Relaxed structures: R3c BaB2O4(11-20) on P4/mmm K2PdCl4(100)

2 cells of BaB2O4(11-20) on 6 of K2PdCl4(100), with [1-102] along [012]; the film is strained by −3.2% and −3.3% in the plane and +2.5% along its normal. The learned potential PET-MAD placed the film on the substrate, for up to three pairs of terminations. DFT then relaxed up to 6 Å on each side of the interface, with the rest of the substrate held and the rest of the film rigid, and the same atoms of each slab alone.

The interface (72 B, 36 Ba, 72 Cl, 36 K, 144 O and 18 Pd atoms), relaxed in r2SCAN+rVV10:
378
Lattice="-8.0222 7.0043 0 -8.0222 -14.0085 0 0 0 53.76" pbc="T T F"
K -10.03 -7.004 7.077
K -10.03 0 7.077
K -2.008 0 7.077
Cl -8.023 -12.352 8.565
Cl -12.04 -8.657 8.562
Cl -8.03 -8.66 8.564
Cl -12.031 -5.344 8.566
Cl -8.023 -5.348 8.565
Cl -4.009 -5.344 8.566
Cl -12.04 -1.652 8.562
Cl -8.03 -1.656 8.564
Cl -4.018 -1.652 8.562
Cl -8.023 1.656 8.565
Cl -4.009 1.66 8.566
Cl -8.03 5.348 8.564
K -6.017 -10.504 10.181
Pd -16.029 -7.004 10.191
Pd -12.047 -7.002 10.191
Pd -8.006 -7.004 10.191
Pd -4.025 -7.002 10.191
K -6.017 -3.5 10.181
Pd -8.006 0.001 10.191
Pd -4.025 0.003 10.191
K -6.017 3.504 10.181
K -10.031 -10.503 10.261
K -10.031 -3.498 10.261
K -2.009 -3.498 10.261
Cl -8.007 -12.372 11.836
Cl -12.049 -8.64 11.837
Cl -8.008 -8.642 11.837
Cl -12.047 -5.366 11.837
Cl -8.007 -5.367 11.836
Cl -4.025 -5.366 11.837
Cl -12.049 -1.636 11.837
Cl -8.008 -1.637 11.837
Cl -4.026 -1.636 11.837
Cl -8.007 1.637 11.836
Cl -4.025 1.638 11.837
Cl -8.008 5.367 11.837
K -14.039 -7.004 13.689
K -10.028 -7.004 13.689
K -6.017 -7.004 13.689
K -10.028 0 13.689
K -6.017 0 13.689
K -2.006 0 13.689
Cl -8.022 -12.371 15.554
Cl -12.033 -8.641 15.554
Cl -8.022 -8.641 15.554
Cl -12.033 -5.367 15.554
Cl -8.022 -5.367 15.554
Cl -4.011 -5.367 15.554
Cl -12.033 -1.637 15.554
Cl -8.022 -1.637 15.554
Cl -4.011 -1.637 15.554
Cl -8.022 1.637 15.554
Cl -4.011 1.637 15.554
Cl -8.022 5.367 15.554
K -10.028 -10.506 17.191
K -6.017 -10.506 17.191
Pd -12.033 -7.004 17.191
Pd -8.022 -7.004 17.191
Pd -4.011 -7.004 17.191
K -10.028 -3.502 17.191
K -6.017 -3.502 17.191
K -2.006 -3.502 17.191
Pd -8.022 0 17.191
Pd -4.011 0 17.191
Pd 0 0 17.191
K -6.017 3.502 17.191
Cl -8.022 -12.371 18.828
Cl -12.033 -8.641 18.828
Cl -8.022 -8.641 18.828
Cl -12.033 -5.367 18.828
Cl -8.022 -5.367 18.828
Cl -4.011 -5.367 18.828
Cl -12.033 -1.637 18.828
Cl -8.022 -1.637 18.828
Cl -4.011 -1.637 18.828
Cl -8.022 1.637 18.828
Cl -4.011 1.637 18.828
Cl -8.022 5.367 18.828
K -14.039 -7.004 20.693
K -10.028 -7.004 20.693
K -6.017 -7.004 20.693
K -10.028 0 20.693
K -6.017 0 20.693
K -2.006 0 20.693
Cl -12.004 -8.653 22.49
Cl -7.999 -8.657 22.462
Cl -8.048 -5.388 22.519
Cl -4.032 -1.654 22.461
Cl -3.999 1.618 22.493
Cl -7.953 -12.427 22.633
Cl -12.025 -5.401 22.575
Cl -4.017 -5.397 22.614
Cl -12.014 -1.618 22.606
Cl -8.052 -1.626 22.55
Cl -8.042 1.623 22.565
Cl -8.024 5.372 22.591
K -9.96 -10.603 24.062
Pd -8.045 -7.052 24.13
K -6.067 -3.543 24.124
K -2.024 -3.5 24.103
Pd -3.976 -0.032 24.114
K -5.997 3.472 24.132
Pd -11.956 -7.08 24.18
K -13.975 -3.555 24.157
K -10.053 -3.557 24.165
Pd -8.144 -0.018 24.203
Pd -11.996 -0.014 24.273
Pd -7.978 6.952 24.283
Cl -11.851 -8.831 25.68
Cl -8.001 -8.804 25.654
Cl -4.01 -1.754 25.672
Cl -3.911 1.635 25.734
Cl -8.075 -5.385 25.765
Cl -8.174 -1.711 25.78
Cl -8.207 1.668 25.838
Cl -8.036 5.242 25.847
Cl -11.98 -5.45 25.878
Cl -3.986 -5.332 25.905
Cl -11.976 -1.71 25.864
Cl -7.873 -12.426 25.96
K -6.069 -0.003 27.086
K -6.09 -7.083 27.321
K -13.807 -7.447 27.419
O -8.315 -7.593 28.556
O -4.178 -0.44 28.628
Ba -8.216 -10.147 28.745
Ba -4.171 -2.98 28.8
O -11.547 -8.101 28.864
Ba -12.256 -3.931 29
O -6.921 -1.388 29.036
Ba -8.365 2.969 29.039
O -5.757 -8.967 29.198
O -1.681 -1.972 29.242
Ba -8.154 -3.608 29.464
O -10.368 -2.342 29.582
Ba -4.052 3.486 29.56
O -6.412 4.588 29.576
B -8.551 -7.329 29.8
O -14.589 -7.062 29.804
O -10.499 0.038 29.805
O -5.57 -6.686 29.866
B -4.391 -0.209 29.881
O -1.511 0.35 29.877
O -14.644 -4.699 30.023
B -11.584 -7.576 30.054
O -2.681 -4.613 30.12
B -1.583 -1.02 30.147
B -7.285 -0.796 30.149
B -5.668 -8.055 30.153
O -11.665 -6.196 30.319
O -8.673 -6.037 30.33
B -10.496 -1.251 30.324
O -7.472 0.593 30.311
B -6.542 5.663 30.344
O -4.593 1.067 30.411
O -5.843 -4.4 30.502
O -9.801 -11.379 30.556
B -14.768 -5.905 30.552
B -10.769 1.152 30.586
O -8.631 -8.371 30.77
B -5.787 -5.684 30.814
O -4.426 -1.258 30.847
B -1.738 1.327 30.831
O -11.606 -8.417 31.207
O -7.545 -1.6 31.284
O -5.68 -8.399 31.512
O -1.546 -1.365 31.529
B -7.869 1.177 31.537
B -11.958 -5.656 31.582
B -8.823 -5.738 31.689
O -12.132 -4.357 31.727
O -10.605 -1.352 31.723
O -8.047 2.48 31.656
O -6.6 5.605 31.74
B -4.778 1.337 31.765
O -15.008 -6.071 31.937
O -11.043 0.957 31.963
B -8.838 -8.15 32.128
O -6.002 -6.131 32.14
O -8.743 -4.483 32.09
B -4.774 -1.079 32.181
O -1.982 0.884 32.158
O -4.697 2.586 32.181
B -11.912 -7.97 32.492
O -9.037 -6.818 32.545
B -7.934 -1.095 32.524
B -5.91 -7.472 32.551
B -14.848 -7.303 32.591
O -12.088 -6.571 32.626
B -1.856 -0.459 32.556
B -10.844 -0.278 32.595
O -5.037 0.246 32.596
O -8.099 0.302 32.595
Ba -2.505 -3.532 32.945
Ba -6.519 -10.563 32.966
O -8.781 -9.102 33.038
O -4.792 -2.058 33.063
O -12.042 -8.752 33.542
Ba -10.5 -10.893 33.604
Ba -6.502 -3.904 33.573
Ba -10.532 -3.261 33.603
O -8.108 -1.835 33.599
Ba -6.54 3.732 33.611
O -6.079 -7.885 33.789
O -2.068 -0.881 33.789
O -14.873 -7.472 33.908
O -10.862 -0.468 33.908
O -12.865 -3.97 34.933
O -8.854 3.034 34.933
O -8.088 -11.387 35.051
O -4.077 -4.382 35.051
Ba -8.595 -7.326 35.28
Ba -12.619 -6.716 35.252
Ba -4.584 -0.322 35.28
Ba -8.608 0.289 35.252
O -10.079 -5.201 35.48
O -6.068 1.804 35.48
Ba -4.545 -6.981 35.842
O -6.797 -5.571 35.836
Ba -0.534 0.023 35.842
O -2.786 1.434 35.836
B -12.947 -3.728 36.227
B -8.936 3.277 36.227
B -8.037 -10.936 36.288
O -11.037 -10.282 36.258
B -4.026 -3.932 36.288
O -7.025 -3.278 36.258
O -10.083 -2.996 36.308
O -6.072 4.009 36.308
B -10.039 -4.391 36.52
B -6.028 2.613 36.52
O -8.089 -9.577 36.614
O -4.078 -2.573 36.614
O -10.914 -7.945 36.689
B -6.907 -4.598 36.717
O -6.903 -0.94 36.689
B -2.896 2.407 36.717
O -13.069 -2.452 36.772
O -9.057 4.552 36.772
B -11.012 -9.182 37.114
O -14.24 -7.763 37.134
B -7 -2.178 37.114
O -10.229 -0.758 37.134
O -12.887 -4.777 37.164
O -8.876 2.227 37.164
B -10.134 -2.052 37.338
B -6.123 4.952 37.338
O -7.958 -11.808 37.402
O -3.947 -4.804 37.402
B -8.126 -9.056 37.927
O -9.961 -4.802 37.862
B -4.115 -2.052 37.927
O -5.95 2.202 37.862
O -8.223 -7.763 38.133
O -6.867 -4.778 38.103
O -4.211 -0.759 38.133
O -2.856 2.227 38.103
B -13.015 -2.176 38.154
B -9.004 4.828 38.154
O -11.072 -9.456 38.497
O -7.061 -2.452 38.497
O -4.898 -7.942 38.577
B -12.926 -4.599 38.55
O -0.887 -0.938 38.577
B -8.915 2.405 38.55
B -8.036 -11.396 38.744
B -4.025 -4.392 38.744
O -10.103 -2.574 38.652
O -6.092 4.431 38.652
B -10.945 -10.732 39.038
O -8.082 -10 38.957
B -10.043 -3.932 38.978
B -6.934 -3.728 39.038
O -13.045 -3.279 39.007
O -4.071 -2.996 38.957
B -6.032 3.072 38.978
O -9.034 3.726 39.007
Ba -10.559 -6.98 39.423
O -12.813 -5.57 39.433
Ba -6.547 0.024 39.423
O -8.802 1.434 39.433
O -8.074 -12.205 39.785
O -4.063 -5.201 39.785
Ba -14.611 -7.327 39.985
Ba -6.601 -6.716 40.013
Ba -10.6 -0.322 39.985
Ba -2.589 0.288 40.013
O -10.09 -4.383 40.215
O -6.079 2.621 40.215
O -10.862 -10.974 40.334
O -6.851 -3.97 40.334
O -8.854 -7.472 41.359
O -4.843 -0.468 41.359
O -12.099 -7.885 41.477
O -8.088 -0.88 41.477
Ba -8.541 -10.258 41.653
O -6.105 -8.828 41.669
Ba -12.514 -3.893 41.696
Ba -4.53 -3.253 41.653
O -2.094 -1.824 41.669
Ba -8.503 3.111 41.696
O -10.804 -2.051 42.224
O -6.793 4.954 42.224
Ba -8.534 -3.535 42.296
Ba -4.523 3.469 42.296
O -6.079 -6.674 42.618
O -2.068 0.33 42.618
B -5.927 -8.071 42.73
B -11.933 -7.469 42.721
B -8.842 -7.282 42.672
O -15.056 -6.76 42.685
B -1.916 -1.067 42.73
B -7.921 -0.465 42.721
B -4.831 -0.278 42.672
O -11.045 0.244 42.685
O -6.734 -11.432 43.121
O -12.026 -6.125 43.114
O -2.723 -4.428 43.121
B -10.835 -1.08 43.117
O -8.015 0.879 43.114
B -6.824 5.924 43.117
O -9.019 -6.045 43.302
O -5.008 0.96 43.302
O -10.103 -11.488 43.525
O -8.627 -8.36 43.547
B -14.845 -5.675 43.536
O -6.092 -4.484 43.525
O -4.616 -1.356 43.547
B -10.834 1.329 43.536
B -5.913 -5.786 43.671
B -1.902 1.218 43.671
O -11.701 -8.38 43.771
O -7.69 -1.376 43.771
O -5.56 -8.538 43.986
O -1.549 -1.534 43.986
B -11.818 -5.674 44.446
B -7.807 1.33 44.446
O -10.59 -1.263 44.472
O -6.579 5.741 44.472
B -8.793 -5.855 44.69
O -11.872 -4.377 44.713
B -4.782 1.149 44.69
O -7.861 2.628 44.713
O -5.587 -6.337 44.922
O -14.719 -5.949 44.901
O -1.575 0.667 44.922
O -10.708 1.056 44.901
B -8.546 -8.262 44.953
B -4.535 -1.258 44.953
B -5.389 -7.717 45.148
B -1.378 -0.713 45.148
B -11.709 -8.017 45.152
O -8.718 -4.619 45.158
B -7.698 -1.013 45.152
O -4.707 2.385 45.158
O -11.606 -6.65 45.407
O -7.595 0.355 45.407
B -14.555 -7.22 45.463
O -8.572 -6.976 45.474
B -10.544 -0.216 45.463
O -4.561 0.028 45.474
Ba -6.144 -10.55 45.716
O -8.426 -9.355 45.688
Ba -2.133 -3.546 45.716
O -4.415 -2.351 45.688
Ba -10.348 -10.975 46.073
O -11.798 -8.958 46.071
Ba -6.337 -3.971 46.073
O -7.787 -1.954 46.071
O -5.118 -8.29 46.284
O -1.107 -1.285 46.284
Ba -10.286 -2.975 46.39
Ba -6.274 4.029 46.39
O -14.326 -7.476 46.705
O -10.315 -0.471 46.705

The strained slab of R3c BaB2O4(11-20) alone (72 B, 36 Ba and 144 O atoms), relaxed in r2SCAN+rVV10:
252
Lattice="-8.0222 7.0043 0 -8.0222 -14.0085 0 0 0 32" pbc="T T F"
O -8.308 -7.448 6.914
O -4.296 -0.443 6.913
Ba -8.291 -9.956 7.237
Ba -4.28 -2.95 7.237
O -11.113 -8.283 7.35
O -7.101 -1.28 7.35
Ba -12.363 -3.967 7.549
Ba -8.352 3.036 7.549
O -5.778 -8.95 7.57
O -1.767 -1.946 7.57
Ba -8.169 -3.526 7.944
O -10.448 -2.34 7.944
Ba -4.158 3.479 7.944
O -6.438 4.663 7.944
B -8.52 -7.199 8.161
O -14.575 -6.963 8.16
O -5.595 -6.637 8.226
B -4.508 -0.194 8.161
O -10.563 0.043 8.16
O -1.584 0.368 8.225
O -6.723 -11.611 8.471
B -5.681 -8.005 8.489
B -11.391 -7.709 8.486
O -2.712 -4.606 8.471
B -1.67 -1.001 8.489
B -7.378 -0.705 8.486
B -14.566 -8.248 8.682
O -11.58 -6.326 8.711
O -8.69 -5.933 8.734
B -10.555 -1.243 8.682
O -7.568 0.678 8.711
O -4.678 1.071 8.735
O -9.868 -11.365 8.927
B -14.818 -5.844 8.943
O -5.857 -4.36 8.927
B -10.807 1.161 8.943
O -8.55 -8.248 9.153
B -5.808 -5.663 9.189
O -4.538 -1.242 9.153
B -1.797 1.341 9.189
O -11.569 -8.528 9.646
O -7.558 -1.524 9.646
O -5.653 -8.367 9.868
O -1.642 -1.363 9.868
B -11.932 -5.776 9.955
B -7.921 1.228 9.955
B -8.836 -5.669 10.096
O -12.116 -4.472 10.1
O -10.624 -1.341 10.086
B -4.824 1.335 10.096
O -8.105 2.532 10.099
O -6.613 5.663 10.087
O -15.061 -6.035 10.327
O -11.051 0.969 10.327
B -8.827 -8.077 10.504
O -6.032 -6.117 10.516
O -8.749 -4.421 10.517
B -4.816 -1.072 10.504
O -2.021 0.887 10.516
O -4.738 2.584 10.518
B -11.945 -8.06 10.9
B -5.913 -7.459 10.912
O -9.066 -6.757 10.938
B -7.934 -1.057 10.9
B -1.902 -0.454 10.912
O -5.054 0.248 10.938
B -14.868 -7.27 10.96
O -12.12 -6.664 11.004
B -10.857 -0.266 10.96
O -8.109 0.339 11.004
Ba -6.536 -10.53 11.336
Ba -2.525 -3.526 11.336
O -8.802 -9.056 11.389
O -4.791 -2.051 11.389
Ba -10.51 -10.891 11.946
Ba -6.499 -3.886 11.946
O -12.113 -8.818 11.963
Ba -10.556 -3.237 11.982
O -8.102 -1.814 11.964
Ba -6.545 3.767 11.982
O -6.087 -7.873 12.156
O -2.076 -0.869 12.156
O -14.881 -7.46 12.274
O -10.87 -0.456 12.274
O -12.873 -3.958 13.299
O -8.862 3.046 13.299
O -8.096 -11.375 13.417
O -4.085 -4.37 13.417
Ba -8.603 -7.314 13.646
Ba -12.627 -6.704 13.618
Ba -4.592 -0.31 13.646
Ba -8.616 0.301 13.618
O -10.087 -5.189 13.847
O -6.076 1.816 13.847
Ba -4.553 -6.969 14.209
O -6.805 -5.559 14.203
Ba -0.542 0.035 14.209
O -2.794 1.446 14.203
O -11.044 -10.27 14.625
B -12.955 -3.716 14.594
O -7.033 -3.266 14.625
B -8.944 3.289 14.594
B -8.045 -10.924 14.655
B -4.034 -3.92 14.655
O -10.091 -2.984 14.675
O -6.08 4.021 14.675
B -10.047 -4.379 14.887
B -6.036 2.625 14.887
O -8.097 -9.565 14.98
O -4.086 -2.561 14.98
O -10.922 -7.933 15.056
B -6.916 -4.586 15.084
O -13.077 -2.44 15.138
O -6.911 -0.928 15.056
B -2.904 2.419 15.084
O -9.066 4.564 15.138
B -11.02 -9.17 15.48
O -14.248 -7.751 15.5
O -12.895 -4.765 15.53
B -7.008 -2.166 15.48
O -10.237 -0.746 15.5
O -8.884 2.239 15.53
B -10.142 -2.04 15.705
B -6.131 4.964 15.705
O -7.966 -11.796 15.769
O -3.955 -4.792 15.769
O -9.969 -4.79 16.229
O -5.958 2.214 16.229
B -8.134 -9.044 16.293
B -4.123 -2.04 16.293
O -8.23 -7.751 16.5
O -6.875 -4.766 16.469
B -13.023 -2.164 16.52
O -4.219 -0.747 16.5
O -2.864 2.239 16.469
B -9.012 4.84 16.52
O -11.08 -9.444 16.863
O -4.906 -7.93 16.943
B -12.934 -4.587 16.917
O -7.069 -2.44 16.863
O -0.895 -0.926 16.943
B -8.923 2.417 16.917
O -10.111 -2.562 17.018
O -6.1 4.443 17.018
B -8.044 -11.384 17.111
B -4.033 -4.38 17.111
O -8.09 -9.988 17.323
B -10.052 -3.92 17.344
O -4.079 -2.984 17.323
B -6.04 3.084 17.344
B -10.953 -10.72 17.405
B -6.942 -3.716 17.405
O -13.053 -3.267 17.374
O -9.042 3.738 17.374
Ba -10.566 -6.968 17.789
O -12.821 -5.558 17.799
Ba -6.555 0.036 17.789
O -8.81 1.446 17.799
O -8.082 -12.193 18.151
O -4.071 -5.189 18.151
Ba -14.619 -7.315 18.352
Ba -6.609 -6.704 18.379
Ba -10.608 -0.31 18.352
Ba -2.597 0.3 18.379
O -10.098 -4.371 18.582
O -6.087 2.633 18.582
O -10.87 -10.962 18.7
O -6.859 -3.958 18.7
O -8.862 -7.46 19.726
O -4.851 -0.456 19.726
O -12.107 -7.873 19.843
O -8.096 -0.868 19.843
Ba -8.549 -10.246 20.019
O -6.113 -8.816 20.035
Ba -4.537 -3.241 20.019
O -2.102 -1.812 20.035
Ba -12.522 -3.881 20.062
Ba -8.511 3.123 20.062
O -10.812 -2.039 20.591
O -6.801 4.966 20.591
Ba -8.542 -3.523 20.662
Ba -4.531 3.481 20.662
B -8.85 -7.27 21.039
O -6.087 -6.662 20.984
B -4.839 -0.266 21.039
O -2.076 0.342 20.984
B -5.935 -8.059 21.096
B -11.941 -7.457 21.087
O -15.064 -6.748 21.052
B -1.924 -1.055 21.096
B -7.929 -0.453 21.087
O -11.053 0.256 21.052
O -6.742 -11.42 21.488
O -12.034 -6.113 21.481
O -2.731 -4.416 21.488
B -10.843 -1.068 21.483
O -8.023 0.891 21.481
B -6.832 5.936 21.483
O -9.027 -6.033 21.668
O -5.016 0.972 21.668
O -10.111 -11.476 21.891
O -8.636 -8.348 21.914
B -14.853 -5.663 21.902
O -6.1 -4.472 21.891
O -4.624 -1.344 21.914
B -10.842 1.341 21.902
B -5.921 -5.774 22.038
B -1.91 1.23 22.038
O -11.709 -8.368 22.138
O -7.698 -1.364 22.138
O -5.568 -8.526 22.352
O -1.557 -1.522 22.352
B -11.826 -5.662 22.812
O -10.598 -1.251 22.839
B -7.815 1.342 22.812
O -6.587 5.753 22.839
B -8.801 -5.843 23.056
O -11.88 -4.365 23.08
B -4.79 1.162 23.056
O -7.869 2.64 23.08
B -8.554 -8.25 23.32
O -5.595 -6.325 23.289
O -14.727 -5.936 23.267
B -4.543 -1.246 23.32
O -1.583 0.679 23.289
O -10.716 1.068 23.267
B -11.717 -8.005 23.518
B -5.397 -7.705 23.515
O -8.726 -4.607 23.525
B -7.706 -1.001 23.518
B -1.386 -0.701 23.515
O -4.715 2.397 23.525
B -14.563 -7.208 23.83
O -8.58 -6.964 23.841
O -11.614 -6.638 23.773
B -10.552 -0.204 23.83
O -4.569 0.04 23.841
O -7.603 0.367 23.773
Ba -6.152 -10.538 24.082
O -8.434 -9.343 24.054
Ba -2.141 -3.534 24.082
O -4.423 -2.339 24.054
Ba -10.356 -10.963 24.44
O -11.806 -8.946 24.438
Ba -6.345 -3.959 24.44
O -7.795 -1.942 24.438
O -5.126 -8.277 24.651
O -1.115 -1.273 24.651
Ba -10.294 -2.963 24.757
Ba -6.282 4.041 24.757
O -14.334 -7.464 25.071
O -10.323 -0.459 25.071
